Relaxed structures from a DFT study of a regular In-O bond near the interface of amorphous SiO2 on amorphous InGaZnO4

They can include metastable forms and reference structures, such as a clean host or a free molecule. Learned potentials proposed many of the starting structures, and made any amorphous part.

A reaction's end (FGa20HIn20O150Si35Zn20), relaxed in r2SCAN:
247
Lattice="11 0 0 0 11 0 0 0 26.3236" pbc="T T T"
O 4.794 10.257 0.032
Si 9.34 10.034 0.137
O 7.646 9.914 0.179
O 6.76 1.844 0.389
O 9.784 0.504 0.479
O 1.553 7.439 0.492
Zn 8.867 2.109 0.615
O 4.678 3.686 0.579
Ga 6.316 0.113 0.741
O 2.198 2.465 0.74
Zn 0.437 5.751 0.655
O 2.147 10.404 0.787
In 5.389 5.748 0.896
O 9.518 5.989 0.997
O 6.579 7.454 1.15
O 9.999 8.979 1.206
In 8.566 7.543 1.847
Ga 0.963 8.633 1.913
Zn 2.998 3.825 2.005
In 1.929 0.941 2.192
O 9.051 3.168 2.212
O 1.066 4.655 2.219
O 6.099 10.72 2.497
O 4.311 5.333 2.658
Zn 4.674 9.3 2.692
O 2.772 8.387 2.81
Ga 10.709 3.514 2.883
O 0.057 7.35 3.049
O 6.021 2.75 3.148
O 0.785 10.162 3.111
O 0.457 1.908 3.318
O 3.552 10.868 3.294
Zn 7.872 2.35 3.471
O 3.139 2.481 3.469
Ga 5.565 4.422 3.748
Zn 3.712 6.925 3.731
O 8.177 8.463 3.667
O 7.026 5.539 3.88
Zn 7.415 10.203 3.908
In 5.049 1.136 4.024
Zn 0.831 5.785 3.979
Ga 2.295 9.784 4.137
O 5.197 8.13 4.229
O 8.579 0.727 4.259
O 10.408 4.374 4.539
In 10.666 0.507 4.662
In 10.002 8.044 4.696
Zn 6.871 7.309 4.865
O 2.5 6.045 4.95
Ga 2.56 2.136 5.199
In 8.433 4.795 5.282
O 6.154 10.807 5.29
O 1.792 0.46 5.389
O 4.784 4.474 5.412
O 7.306 3.037 5.571
O 2.806 8.933 5.657
O 10.692 9.671 5.658
O 8.673 6.808 5.782
O 4.268 1.824 5.926
Zn 5.006 9.268 5.942
O 0.289 6.849 5.99
O 1.854 3.485 6.312
Ga 3.207 4.872 6.31
In 7.991 1.179 6.426
O 10.129 1.635 6.394
Ga 2.014 7.421 6.429
Zn 10.848 3.405 6.461
Ga 5.665 3.431 6.707
O 6.211 7.899 6.907
O 9.421 4.603 7.231
Ga 10.08 6.381 7.326
O 8.27 10.323 7.345
In 2.075 10.372 7.257
O 3.258 6.363 7.421
Zn 10.111 9.731 7.475
O 6.144 1.768 7.624
O 6.542 4.868 7.615
O 4.282 10.116 7.618
Ga 4.486 0.949 7.687
O 3.989 3.835 7.88
Ga 7.421 8.814 7.92
O 1.567 8.447 7.981
Zn 5.305 6.584 8.11
O 9.135 7.845 8.126
O 2.717 1.224 8.196
O 0.375 10.795 8.394
O 8.47 2.169 8.521
Ga 2.352 2.987 8.467
Ga 7.935 4.025 8.573
O 0.37 6.02 8.693
Zn 10.316 1.428 8.785
O 0.496 3.141 8.835
H 9.452 7.976 9.066
In 2.21 7.027 9.391
Ga 6.74 1.571 9.455
O 4.313 7.706 9.495
O 6.918 9.278 9.621
O 4.995 0.765 9.729
Ga 10.719 4.619 9.717
Zn 4.821 4.236 9.807
O 8.883 4.989 9.849
In 4.775 9.662 9.83
O 6.592 3.379 9.937
Zn 0.798 9.894 10.15
O 3.143 3.111 10.23
F 9.952 8.768 10.175
O 6.167 6.059 10.444
O 10.302 0.224 10.593
O 3.375 5.651 10.582
O 2.805 10.259 10.794
In 8.45 10.047 10.906
O 7.529 0.893 10.973
In 3.195 1.244 11.059
O 1.372 8.159 11.067
Ga 7.822 5.817 11.207
O 0.507 5.101 11.324
Ga 4.713 6.804 11.29
O 9.707 2.878 11.492
Zn 2.295 4.296 11.526
O 8.928 7.102 11.805
In 7.658 2.789 11.888
Ga 10.632 1.353 11.991
O 1.357 1.973 12.035
O 4.755 8.606 12.004
In 0.072 7.036 12.278
O 5.602 2.591 12.378
Zn 10.525 4.096 12.736
O 7.51 4.716 12.668
In 2.678 9.045 12.721
O 7.586 9.578 12.752
O 4.515 5.863 13.088
O 3.569 1.136 13.158
O 9.891 0.155 13.266
O 2.141 7.017 13.4
O 2.418 4.319 13.479
Zn 8.459 7.951 13.478
Ga 5.753 9.292 13.49
Si 5.074 1.605 13.585
O 10.348 8.541 13.594
O 5.928 0.217 13.681
Zn 7.896 0.281 13.731
O 1.329 10.302 13.683
O 10.326 5.676 13.765
In 5.842 4.337 13.932
Si 3.065 5.78 13.905
In 1.953 2.249 14.073
O 8.179 2.169 14.056
O 10.803 2.713 14.117
Si 10.798 10.018 14.057
O 6.645 7.877 14.38
O 4.073 9.298 14.494
O 5.045 2.616 14.824
Si 9.428 2.644 15.002
Si 9.748 5.589 15.263
O 9.088 4.136 15.537
O 6.312 5.433 15.544
O 3.381 5.751 15.498
O 8.626 6.761 15.464
Si 6.973 6.859 15.62
O 10.329 10.173 15.615
O 2.046 2.196 16.054
Si 4.034 9.796 16.055
O 10.999 5.799 16.239
O 9.69 1.659 16.255
O 5.381 10.66 16.279
O 2.74 10.679 16.429
O 7.893 10.833 16.488
Si 9.495 0.099 16.639
Si 3.576 5.209 17.02
O 6.584 7.564 17.018
O 4.415 3.85 17.072
O 4.135 8.579 17.107
Si 6.504 0.26 17.249
Si 2.469 1.123 17.153
O 6.325 1.865 17.364
O 2.091 4.997 17.654
Si 0.579 5.564 17.707
Si 4.988 2.62 17.92
Si 5.2 7.623 17.862
O 3.808 1.515 17.998
O 4.418 6.223 17.966
O 9.969 10.793 18.143
O 1.302 0.986 18.262
O 0.587 7.036 18.384
O 10.599 4.571 18.537
O 6.436 10.633 18.745
Si 10.938 0.726 19.056
O 10.074 2.074 19.314
O 5.694 8.169 19.314
O 5.416 3.161 19.396
O 2.632 8.152 19.687
Si 10.351 3.583 19.791
Si 1.205 7.393 19.815
Si 5.866 9.678 19.914
O 3.144 3.946 20.408
O 4.358 10.038 20.41
O 0.279 0.012 20.454
O 1.431 6.018 20.621
O 0.206 8.375 20.619
O 0.674 3.506 20.701
Si 4.731 3.874 20.655
O 9.135 4.128 20.737
O 5.212 5.412 20.858
Si 3.361 8.886 20.944
Si 1.823 4.535 21.099
O 6.771 9.788 21.242
Si 0.627 9.748 21.383
O 4.091 7.719 21.823
O 2.198 9.64 21.779
O 5.022 3.036 22.006
Si 5.029 6.43 22.099
Si 8.86 3.955 22.321
O 6.523 6.929 22.421
O 7.585 3.011 22.569
O 1.99 4.629 22.694
O 6.08 0.821 22.849
O 10.825 9.874 22.756
Si 6.759 10.352 22.782
O 8.929 8.031 22.874
Si 6.136 2.418 22.992
O 10.202 3.412 23.033
O 8.572 5.393 23.09
O 8.327 10.589 23.158
Si 7.878 6.877 23.255
O 4.41 5.565 23.355
Si 9.448 9.472 23.45
O 6.071 9.34 23.814
Si 2.957 5.036 23.903
O 5.786 2.851 24.515
Si 10.613 3.403 24.607
O 2.349 6.336 24.67
O 0.788 2.32 24.831
O 3.008 3.693 24.826
O 7.583 6.922 24.858
O 9.738 9.39 25.026
O 3.046 0.905 25.119
O 2.857 9.058 25.056
O 10.934 4.89 25.215
O 9.174 3.116 25.343
Si 2.297 2.346 25.444
In 8.723 5.223 25.615
In 6.152 8.437 25.625
Si 2.747 7.543 25.677
Si 3.19 10.447 25.877
Si 5.977 3.163 26.089
O 4.297 7.224 26.151
O 6.896 4.514 26.3

A reaction's end (FGa20HIn20O150Si35Zn20), relaxed in r2SCAN:
247
Lattice="11 0 0 0 11 0 0 0 26.3236" pbc="T T T"
O 6.89 4.549 0.005
O 4.768 10.299 0.049
Si 9.33 10.071 0.107
O 7.637 9.965 0.165
O 9.777 0.549 0.412
O 6.737 1.893 0.392
O 1.556 7.484 0.506
Zn 8.856 2.144 0.608
O 4.651 3.752 0.566
Zn 0.462 5.789 0.594
Ga 6.299 0.159 0.718
O 2.176 2.51 0.719
O 2.117 10.439 0.796
In 5.409 5.803 0.924
O 9.555 6.032 0.988
O 6.64 7.48 1.158
O 10.008 9.041 1.19
In 8.636 7.569 1.902
Ga 0.945 8.71 1.906
Zn 3.006 3.881 1.98
In 1.93 1.005 2.19
O 9.059 3.237 2.175
O 1.083 4.736 2.192
O 6.095 10.779 2.478
O 4.31 5.404 2.669
Zn 4.667 9.362 2.683
Ga 10.713 3.604 2.844
O 2.755 8.449 2.809
O 6.024 2.835 3.135
O 0.001 7.462 3.079
O 0.774 10.232 3.132
O 0.456 1.998 3.289
O 3.556 10.927 3.288
O 3.151 2.534 3.441
Zn 7.886 2.48 3.478
Zn 3.701 6.995 3.745
O 8.194 8.544 3.673
Ga 5.574 4.503 3.755
Zn 7.447 10.286 3.844
O 7.032 5.624 3.873
Zn 0.83 5.899 3.932
In 5.067 1.2 3.99
Ga 2.301 9.843 4.131
O 8.604 0.815 4.217
O 5.181 8.214 4.238
O 10.393 4.508 4.483
In 10.69 0.593 4.644
In 10.003 8.171 4.78
O 2.47 6.129 4.949
Zn 6.87 7.398 4.862
Ga 2.595 2.209 5.186
In 8.429 4.919 5.324
O 6.208 10.886 5.26
O 1.803 0.545 5.373
O 4.798 4.57 5.424
O 7.356 3.118 5.519
O 2.733 9.003 5.669
O 8.636 6.918 5.798
O 10.577 9.838 5.76
O 4.311 1.901 5.896
Zn 5.069 9.333 5.95
O 0.264 6.963 6.059
In 7.984 1.192 6.335
O 10.177 1.827 6.313
O 1.878 3.571 6.254
Zn 10.893 3.629 6.298
Ga 3.199 4.952 6.296
Ga 1.986 7.504 6.471
Ga 5.684 3.473 6.67
O 6.226 7.944 6.922
In 2.06 10.47 7.244
O 9.481 4.745 7.256
O 3.23 6.425 7.423
Ga 10.046 6.601 7.449
O 8.174 10.5 7.54
O 6.193 1.836 7.557
O 6.592 4.862 7.62
Zn 10.075 9.797 7.649
O 4.282 10.15 7.566
Ga 4.544 0.978 7.673
O 4.006 3.893 7.892
Ga 7.525 8.791 7.933
O 2.769 1.298 8.143
Zn 5.306 6.611 8.103
O 1.594 8.573 8.061
O 9.238 8.093 8.167
Zn 10.441 1.629 8.356
O 8.56 2.207 8.406
O 0.389 10.947 8.449
Ga 2.409 3.035 8.523
Ga 8.022 4.017 8.508
O 0.386 6.122 8.734
O 0.574 3.246 8.857
Ga 6.931 1.469 9.316
In 2.206 7.091 9.41
O 4.338 7.673 9.514
O 5.117 0.742 9.598
Ga 10.73 4.716 9.69
O 6.926 9.047 9.668
Zn 4.931 4.054 9.752
In 4.848 9.639 9.766
O 8.866 4.965 9.888
O 6.744 3.254 9.967
Zn 0.998 9.893 10.15
O 3.225 3.131 10.28
O 5.848 5.698 10.386
O 7.633 0.639 10.792
O 3.081 5.791 10.769
O 2.98 10.303 10.805
O 10.37 10.671 10.827
F 9.852 7.987 10.905
In 8.485 9.746 10.923
Ga 7.475 5.297 11.135
In 3.463 1.272 11.153
O 1.496 8.223 11.154
Ga 4.599 6.727 11.299
H 8.654 7.234 11.325
O 0.399 5.039 11.386
O 9.624 2.586 11.53
Zn 2.223 4.239 11.549
Ga 10.648 1.103 11.933
O 7.96 6.873 11.924
O 1.369 1.809 11.997
In 7.565 2.349 11.962
O 4.784 8.479 12.065
O 5.408 2.09 12.177
In 0.322 6.981 12.391
Zn 10.321 3.974 12.654
O 7.378 4.296 12.662
In 2.773 9.088 12.758
O 7.647 9.451 12.846
O 4.535 5.725 13.127
O 3.492 0.9 13.339
O 9.937 0.092 13.423
O 2.408 4.214 13.506
O 2.183 6.936 13.493
Ga 5.796 9.129 13.536
Si 5.031 1.373 13.607
Zn 8.458 7.785 13.599
O 10.315 8.391 13.623
O 10.111 5.637 13.659
O 5.949 0.037 13.768
O 1.325 10.121 13.798
Zn 7.941 0.061 13.944
Si 3.083 5.658 13.937
O 8.15 1.987 14.119
In 1.861 2.131 14.053
O 10.782 2.725 14.123
In 5.846 4.28 14.06
Si 10.785 9.87 14.123
O 4.09 9.172 14.548
O 6.658 7.809 14.557
O 5.161 2.497 14.734
Si 9.422 2.531 14.996
Si 9.725 5.468 15.229
O 9.035 4.029 15.515
O 3.426 5.642 15.524
O 8.655 6.659 15.573
O 6.346 5.346 15.662
O 10.287 9.978 15.689
Si 7.007 6.772 15.762
O 2.079 2.063 16.031
O 0.053 5.624 16.123
Si 4.036 9.678 16.101
O 9.747 1.539 16.234
O 5.35 10.594 16.324
O 2.732 10.533 16.505
O 7.877 10.778 16.463
Si 9.493 10.996 16.657
Si 3.589 5.108 17.048
O 4.413 3.735 17.057
O 4.193 8.457 17.14
Si 2.457 1.009 17.16
O 6.645 7.431 17.183
Si 6.494 0.178 17.268
O 6.307 1.779 17.415
Si 0.582 5.488 17.635
O 2.091 4.911 17.655
Si 5.217 7.506 17.95
O 3.777 1.425 18.03
Si 4.959 2.526 17.958
O 4.428 6.104 18.02
O 1.261 0.907 18.245
O 9.913 10.745 18.185
O 0.584 6.987 18.263
O 10.574 4.546 18.491
O 6.464 10.516 18.747
Si 10.901 0.701 19.057
O 10.059 2.066 19.282
O 5.36 3.102 19.423
O 5.666 8.083 19.405
O 2.602 8.117 19.612
Si 1.158 7.381 19.71
Si 10.332 3.574 19.762
Si 5.845 9.619 19.938
O 3.119 3.995 20.429
O 4.323 9.999 20.373
O 0.235 0.03 20.477
O 0.158 8.393 20.481
O 1.346 6.025 20.559
O 0.651 3.512 20.681
Si 4.7 3.855 20.675
O 9.11 4.116 20.7
O 5.245 5.372 20.867
Si 3.319 8.839 20.883
Si 1.775 4.57 21.087
Si 0.585 9.716 21.331
O 6.724 9.787 21.273
O 2.154 9.585 21.717
O 4.031 7.671 21.773
O 4.965 3.012 22.027
Si 5.004 6.415 22.08
Si 8.823 3.959 22.286
O 6.473 6.96 22.426
O 7.544 3.016 22.531
O 1.927 4.713 22.683
O 10.809 9.798 22.722
Si 6.743 10.363 22.805
O 6.065 0.831 22.893
O 8.887 8.027 22.853
Si 6.108 2.43 23.003
O 10.163 3.42 23.008
O 8.528 5.398 23.035
O 8.322 10.594 23.139
Si 7.841 6.872 23.236
O 4.377 5.561 23.336
Si 9.424 9.457 23.43
O 6.065 9.355 23.845
Si 2.923 5.059 23.893
O 5.781 2.903 24.519
Si 10.578 3.428 24.581
O 2.359 6.349 24.712
O 0.75 2.343 24.815
O 2.976 3.696 24.782
O 7.567 6.913 24.843
O 9.712 9.388 25.008
O 3.01 0.924 25.114
O 2.847 9.084 25.066
O 10.914 4.919 25.177
O 9.143 3.158 25.328
Si 2.26 2.366 25.426
In 8.714 5.256 25.636
In 6.181 8.453 25.648
Si 2.756 7.574 25.698
Si 3.167 10.475 25.886
Si 5.958 3.214 26.096
O 4.309 7.272 26.177

A reaction's end (FGa20HIn20O150Si35Zn20), relaxed in HSE06:
247
Lattice="11 0 0 0 11 0 0 0 26.3236" pbc="T T T"
Si 9.324 10.034 0.112
O 7.633 9.919 0.168
O 9.766 0.505 0.425
O 6.746 1.857 0.394
O 1.554 7.461 0.497
Zn 8.867 2.115 0.583
O 4.677 3.708 0.562
Zn 0.419 5.776 0.649
Ga 6.299 0.121 0.718
O 2.209 2.467 0.728
O 2.181 10.43 0.785
In 5.377 5.755 0.883
O 9.501 6.016 0.994
O 6.591 7.438 1.106
O 9.98 8.995 1.194
In 8.553 7.573 1.823
Ga 0.966 8.636 1.927
Zn 2.988 3.829 2.006
In 1.934 0.952 2.181
O 9.054 3.16 2.193
O 1.051 4.663 2.208
O 6.072 10.723 2.47
O 4.322 5.339 2.654
Zn 4.649 9.32 2.717
O 2.758 8.403 2.824
Ga 10.703 3.519 2.872
O 0.053 7.367 3.055
O 0.783 10.176 3.092
O 6.002 2.753 3.178
O 0.44 1.902 3.274
O 3.533 10.887 3.312
Zn 7.858 2.358 3.438
O 3.113 2.485 3.472
O 8.167 8.467 3.649
Zn 3.693 6.928 3.731
Ga 5.554 4.428 3.765
O 7.018 5.527 3.905
Zn 7.395 10.215 3.885
In 5.033 1.141 4.028
Zn 0.819 5.791 3.976
Ga 2.271 9.807 4.145
O 8.552 0.742 4.245
O 5.182 8.127 4.226
O 10.397 4.383 4.522
In 10.642 0.529 4.621
In 9.986 8.049 4.684
Zn 6.865 7.31 4.844
O 2.484 6.052 4.958
Ga 2.548 2.133 5.202
In 8.447 4.804 5.278
O 6.123 10.804 5.26
O 1.761 0.466 5.391
O 4.767 4.474 5.425
O 7.304 3.069 5.593
O 10.633 9.7 5.612
O 2.777 8.952 5.661
O 8.677 6.811 5.768
O 4.252 1.821 5.919
Zn 4.996 9.276 5.935
O 0.283 6.894 5.997
O 10.11 1.652 6.336
O 1.844 3.488 6.3
Ga 3.185 4.872 6.313
In 8.001 1.22 6.416
Ga 2.009 7.438 6.439
Zn 10.842 3.403 6.493
Ga 5.664 3.451 6.716
O 6.213 7.92 6.903
O 9.42 4.633 7.233
Ga 10.073 6.413 7.318
In 2.057 10.39 7.261
O 8.229 10.37 7.344
O 3.245 6.366 7.419
Zn 10.075 9.819 7.424
O 6.13 1.783 7.616
O 4.267 10.127 7.614
Ga 4.477 0.955 7.67
O 6.519 4.873 7.65
O 3.964 3.836 7.889
Ga 7.416 8.84 7.912
O 1.6 8.47 8
Zn 5.289 6.61 8.086
O 9.135 7.889 8.101
O 2.71 1.226 8.178
O 0.352 10.807 8.402
O 8.47 2.184 8.51
Ga 2.352 2.977 8.487
Ga 7.929 4.031 8.58
O 0.369 6.051 8.687
O 0.495 3.157 8.835
Zn 10.298 1.438 8.896
H 9.452 8.032 9.037
Ga 6.72 1.579 9.44
In 2.22 7.039 9.396
O 4.319 7.709 9.503
O 6.9 9.288 9.61
O 4.983 0.763 9.719
Ga 10.728 4.651 9.699
Zn 4.819 4.226 9.804
In 4.758 9.668 9.805
O 6.593 3.375 9.941
O 8.892 4.967 9.861
Zn 0.778 9.869 10.149
O 3.134 3.087 10.248
F 9.902 8.76 10.183
O 6.187 6.064 10.478
O 10.299 0.205 10.633
O 3.386 5.654 10.574
O 2.818 10.251 10.81
O 7.533 0.892 10.93
In 8.418 10.048 10.903
In 3.203 1.23 11.091
O 1.361 8.143 11.075
Ga 7.836 5.794 11.222
O 0.508 5.087 11.319
Ga 4.726 6.8 11.292
O 9.711 2.823 11.519
Zn 2.306 4.31 11.525
O 8.956 7.055 11.837
In 7.669 2.754 11.887
Ga 10.641 1.315 12.049
O 4.75 8.584 12.024
O 1.367 1.921 12.069
In 0.084 7.012 12.302
O 5.628 2.562 12.377
Zn 10.524 4.071 12.728
O 7.525 4.673 12.664
In 2.687 9.02 12.725
O 7.591 9.568 12.748
O 4.528 5.831 13.089
O 3.591 1.153 13.176
O 9.912 0.115 13.315
O 2.167 6.995 13.393
O 2.433 4.305 13.479
Zn 8.473 7.944 13.479
Ga 5.76 9.275 13.497
Si 5.104 1.597 13.592
O 10.361 8.505 13.624
O 5.942 0.201 13.69
O 1.344 10.242 13.711
Zn 7.911 0.246 13.784
O 10.357 5.64 13.78
In 5.871 4.329 13.93
Si 3.085 5.761 13.908
O 8.208 2.139 14.062
In 1.973 2.256 14.085
O 10.821 2.689 14.118
Si 10.818 9.974 14.094
O 6.676 7.884 14.405
O 4.092 9.291 14.504
O 5.098 2.616 14.819
Si 9.452 2.615 15.006
Si 9.767 5.559 15.271
O 9.115 4.105 15.546
O 6.323 5.432 15.531
O 3.389 5.734 15.5
O 8.644 6.726 15.465
Si 7 6.845 15.629
O 10.34 10.13 15.65
O 2.062 2.148 16.055
Si 4.06 9.78 16.065
O 9.721 1.628 16.252
O 0.009 5.784 16.25
O 5.397 10.656 16.291
O 2.764 10.645 16.456
O 7.905 10.837 16.498
Si 9.511 0.078 16.656
Si 3.588 5.202 17.023
O 6.624 7.531 17.037
O 4.411 3.835 17.077
O 4.181 8.556 17.1
Si 2.482 1.091 17.165
Si 6.515 0.256 17.262
O 6.326 1.857 17.386
O 2.104 5.01 17.66
Si 0.589 5.562 17.716
Si 4.985 2.61 17.931
Si 5.235 7.602 17.865
O 3.812 1.502 18.008
O 4.443 6.209 17.96
O 9.973 10.783 18.163
O 1.314 0.95 18.269
O 0.582 7.035 18.386
O 10.616 4.565 18.543
O 6.452 10.622 18.749
Si 10.951 0.712 19.066
O 10.103 2.069 19.309
O 5.716 8.159 19.314
O 5.402 3.157 19.403
O 2.628 8.154 19.678
Si 10.361 3.576 19.79
Si 1.205 7.393 19.813
Si 5.876 9.668 19.911
O 3.139 3.937 20.444
O 4.366 10.024 20.396
O 0.282 0.007 20.469
O 1.439 6.017 20.609
O 0.212 8.373 20.622
O 0.67 3.514 20.715
Si 4.727 3.864 20.668
O 9.13 4.106 20.719
O 5.208 5.399 20.863
Si 3.364 8.881 20.931
Si 1.817 4.542 21.111
O 6.775 9.791 21.237
Si 0.637 9.741 21.388
O 4.089 7.713 21.805
O 2.209 9.639 21.77
O 5.032 3.023 22.01
Si 5.022 6.426 22.092
Si 8.857 3.954 22.304
O 6.512 6.926 22.415
O 7.59 3.005 22.564
O 1.967 4.663 22.703
O 8.925 8.028 22.847
O 10.842 9.852 22.765
Si 6.777 10.352 22.773
O 6.097 0.817 22.857
Si 6.147 2.412 22.993
O 10.197 3.424 23.025
O 8.566 5.396 23.044
O 8.347 10.587 23.13
Si 7.878 6.872 23.227
O 4.392 5.575 23.347
Si 9.451 9.459 23.433
O 6.103 9.337 23.805
Si 2.945 5.052 23.905
O 5.798 2.851 24.512
Si 10.601 3.437 24.597
O 2.352 6.345 24.69
O 0.772 2.357 24.84
O 2.999 3.703 24.813
O 7.591 6.914 24.83
O 9.712 9.368 25.012
O 3.019 0.917 25.09
O 2.845 9.07 25.052
O 10.909 4.923 25.202
O 9.165 3.154 25.333
Si 2.286 2.359 25.434
In 8.711 5.244 25.622
In 6.161 8.436 25.606
Si 2.745 7.563 25.682
Si 3.19 10.467 25.855
Si 5.976 3.176 26.083
O 4.294 7.245 26.154
O 6.888 4.527 26.294
O 4.797 10.284 26.298

A reaction's end (FGa20HIn20O150Si35Zn20), relaxed in HSE06:
247
Lattice="11 0 0 0 11 0 0 0 26.3236" pbc="T T T"
O 6.882 4.555 0.003
O 4.769 10.32 0.005
Si 9.318 10.066 0.087
O 7.627 9.96 0.159
O 9.759 0.544 0.368
O 6.724 1.896 0.389
O 1.561 7.496 0.511
Zn 8.854 2.145 0.58
O 4.65 3.762 0.552
Zn 0.443 5.808 0.599
Ga 6.288 0.159 0.7
O 2.18 2.5 0.712
O 2.146 10.455 0.797
In 5.395 5.802 0.908
O 9.535 6.052 0.991
O 6.644 7.463 1.118
O 9.997 9.049 1.177
In 8.619 7.6 1.869
Ga 0.958 8.709 1.918
Zn 3.003 3.872 1.977
In 1.939 1.004 2.188
O 9.071 3.21 2.168
O 1.07 4.729 2.186
O 6.084 10.776 2.459
O 4.325 5.403 2.662
Zn 4.658 9.373 2.705
Ga 10.715 3.589 2.841
O 2.759 8.457 2.818
O 0.018 7.469 3.081
O 0.785 10.238 3.116
O 6.017 2.825 3.159
O 0.457 1.983 3.282
O 3.551 10.934 3.308
O 3.141 2.526 3.437
Zn 7.886 2.478 3.473
O 8.199 8.546 3.649
Zn 3.699 6.994 3.747
Ga 5.567 4.495 3.76
Zn 7.447 10.294 3.828
O 7.026 5.602 3.888
Zn 0.831 5.891 3.927
In 5.061 1.196 3.994
Ga 2.291 9.85 4.138
O 8.605 0.816 4.226
O 5.183 8.209 4.239
O 10.385 4.498 4.473
In 10.688 0.594 4.638
Zn 6.875 7.392 4.836
In 9.998 8.156 4.763
O 2.47 6.129 4.954
Ga 2.592 2.198 5.183
O 6.201 10.889 5.239
In 8.437 4.921 5.317
O 1.793 0.539 5.377
O 4.789 4.554 5.429
O 7.37 3.125 5.527
O 2.722 9.005 5.67
O 10.575 9.827 5.715
O 8.638 6.915 5.769
O 4.304 1.891 5.889
Zn 5.085 9.341 5.949
O 0.264 6.97 6.058
O 1.874 3.572 6.221
In 7.99 1.202 6.333
O 10.178 1.82 6.31
Zn 10.893 3.624 6.284
Ga 3.192 4.939 6.3
Ga 1.99 7.501 6.468
Ga 5.697 3.476 6.666
O 6.232 7.958 6.929
O 9.481 4.754 7.245
In 2.061 10.467 7.244
O 3.233 6.419 7.42
Ga 10.056 6.599 7.446
O 6.187 1.838 7.548
O 8.187 10.493 7.492
O 6.585 4.848 7.629
Zn 10.079 9.79 7.602
O 4.276 10.162 7.56
Ga 4.535 0.989 7.663
O 3.983 3.884 7.899
Ga 7.535 8.803 7.93
O 2.76 1.297 8.128
Zn 5.274 6.65 8.083
O 9.238 8.089 8.142
O 1.615 8.568 8.057
Zn 10.444 1.623 8.352
O 8.551 2.208 8.396
O 0.386 10.927 8.44
Ga 8.025 4.016 8.496
Ga 2.412 3.02 8.556
O 0.387 6.125 8.738
O 0.579 3.249 8.866
Ga 6.914 1.488 9.314
In 2.2 7.102 9.415
O 4.331 7.697 9.525
O 5.11 0.749 9.585
Zn 4.933 4.063 9.74
Ga 10.735 4.721 9.693
O 6.926 9.093 9.655
In 4.841 9.658 9.739
O 8.87 4.947 9.881
O 6.744 3.263 9.967
Zn 0.982 9.899 10.168
O 3.228 3.116 10.302
O 5.845 5.708 10.392
O 7.639 0.665 10.777
O 3.086 5.804 10.756
O 2.998 10.307 10.827
O 10.361 10.698 10.832
F 9.832 8.03 10.903
In 8.476 9.778 10.925
Ga 7.475 5.296 11.12
In 3.474 1.269 11.188
O 1.489 8.221 11.164
Ga 4.598 6.736 11.296
H 8.673 7.239 11.32
O 0.402 5.051 11.388
O 9.632 2.584 11.559
Zn 2.236 4.261 11.552
O 7.998 6.85 11.918
Ga 10.654 1.104 11.962
O 1.378 1.789 12.032
In 7.575 2.355 11.959
O 4.774 8.46 12.096
O 5.427 2.048 12.168
In 0.327 6.982 12.408
O 7.357 4.292 12.642
Zn 10.347 3.972 12.669
In 2.777 9.07 12.764
O 7.636 9.456 12.832
O 4.53 5.711 13.13
O 9.951 0.074 13.437
O 3.506 0.931 13.365
O 2.407 4.216 13.51
O 2.188 6.927 13.492
Si 5.053 1.375 13.614
Zn 8.451 7.789 13.586
O 10.311 8.38 13.629
Ga 5.794 9.129 13.55
O 10.131 5.631 13.676
O 5.955 0.033 13.796
O 1.33 10.075 13.812
Si 3.087 5.654 13.943
Zn 7.948 0.055 13.952
O 8.172 1.981 14.108
In 1.875 2.148 14.071
O 10.796 2.716 14.136
In 5.861 4.302 14.059
Si 10.79 9.851 14.137
O 6.683 7.826 14.575
O 4.097 9.179 14.561
O 5.202 2.518 14.714
Si 9.432 2.521 14.998
Si 9.734 5.459 15.24
O 9.046 4.019 15.514
O 3.425 5.638 15.528
O 8.666 6.647 15.582
O 6.352 5.364 15.654
O 10.277 9.965 15.696
Si 7.027 6.778 15.772
O 2.077 2.038 16.041
O 0.054 5.617 16.139
Si 4.048 9.677 16.113
O 9.749 1.526 16.233
O 5.354 10.595 16.346
O 2.743 10.522 16.527
O 7.879 10.784 16.487
Si 9.495 10.989 16.666
O 4.409 3.735 17.061
Si 3.594 5.112 17.051
O 4.212 8.448 17.138
Si 2.462 0.997 17.174
O 6.663 7.425 17.195
Si 6.496 0.184 17.287
O 6.302 1.783 17.431
Si 0.585 5.487 17.647
O 2.099 4.926 17.661
O 3.777 1.427 18.037
Si 4.954 2.529 17.966
O 4.442 6.104 18.014
Si 5.232 7.503 17.951
O 9.925 10.738 18.188
O 1.274 0.888 18.262
O 0.574 6.983 18.275
O 10.587 4.536 18.498
O 6.465 10.526 18.763
Si 10.911 0.688 19.064
O 10.078 2.056 19.282
O 5.346 3.108 19.428
O 5.673 8.088 19.402
O 2.592 8.118 19.614
Si 1.155 7.377 19.718
Si 10.336 3.563 19.762
Si 5.843 9.62 19.941
O 4.321 9.991 20.37
O 0.232 0.017 20.484
O 3.111 3.981 20.466
O 0.158 8.383 20.494
O 1.353 6.02 20.557
O 0.645 3.513 20.693
Si 4.694 3.849 20.687
O 9.103 4.093 20.686
O 5.233 5.367 20.871
Si 3.315 8.836 20.88
Si 1.766 4.569 21.102
Si 0.587 9.707 21.338
O 6.719 9.792 21.273
O 2.156 9.583 21.717
O 4.027 7.669 21.764
O 4.978 3.002 22.027
Si 4.991 6.412 22.077
Si 8.82 3.955 22.272
O 6.457 6.955 22.43
O 7.552 3.007 22.53
O 1.901 4.731 22.695
O 10.814 9.783 22.729
O 8.877 8.025 22.831
Si 6.753 10.364 22.801
O 6.076 0.828 22.905
Si 6.118 2.425 23.005
O 10.158 3.432 23.004
O 8.521 5.401 22.988
O 8.332 10.591 23.119
Si 7.839 6.864 23.212
O 4.354 5.564 23.328
Si 9.421 9.446 23.416
O 6.088 9.354 23.842
Si 2.907 5.066 23.896
O 5.79 2.906 24.515
Si 10.566 3.456 24.575
O 2.357 6.353 24.725
O 0.733 2.371 24.825
O 2.962 3.702 24.779
O 7.577 6.9 24.82
O 9.687 9.367 24.996
O 2.983 0.928 25.091
O 2.838 9.091 25.064
O 10.889 4.944 25.174
O 9.134 3.188 25.321
Si 2.246 2.371 25.419
In 8.703 5.27 25.646
In 6.188 8.446 25.628
Si 2.755 7.586 25.7
Si 3.167 10.488 25.869
Si 5.957 3.219 26.09
O 4.308 7.282 26.172
